Relaxed crystal structures

Ti2Pd2Pt (Cmcm), relaxed in r2SCAN+rVV10:
{"group": "Cmcm", "cell": {"a": 14.163, "b": 4.706, "c": 4.561}, "sites": [["Ti", "8g", 0.1066, 0.2235, 0.25], ["Pd", "8g", 0.196, 0.7108, 0.25], ["Pt", "4c", 0, 0.6966, 0.25]]}

Pt3TlAs (P4mm), relaxed in r2SCAN+rVV10:
{"group": "P4mm", "cell": {"a": 3.944, "c": 5.989}, "sites": [["Pt", "1a", 0, 0, 0], ["Pt", "2c", 0.5, 0, 0.3532], ["Tl", "1b", 0.5, 0.5, 0.9655], ["As", "1a", 0, 0, 0.5946]]}

Pt3TlAs (P4/nmm), relaxed in r2SCAN+rVV10:
{"group": "P4/nmm", "origin": 1, "cell": {"a": 5.557, "c": 5.93}, "sites": [["Tl", "2a", 0, 0, 0], ["Pt", "4e", 0.25, 0.25, 0.5], ["Pt", "2c", 0, 0.5, 0.1596], ["As", "2c", 0, 0.5, 0.7498]]}

LaPt3As (P4/nmm), relaxed in r2SCAN+rVV10:
{"group": "P4/nmm", "origin": 2, "cell": {"a": 5.797, "c": 5.68}, "sites": [["La", "2a", 0.75, 0.25, 0], ["Pt", "2c", 0.25, 0.25, 0.1628], ["Pt", "4e", 0, 0, 0.5], ["As", "2c", 0.25, 0.25, 0.743]]}
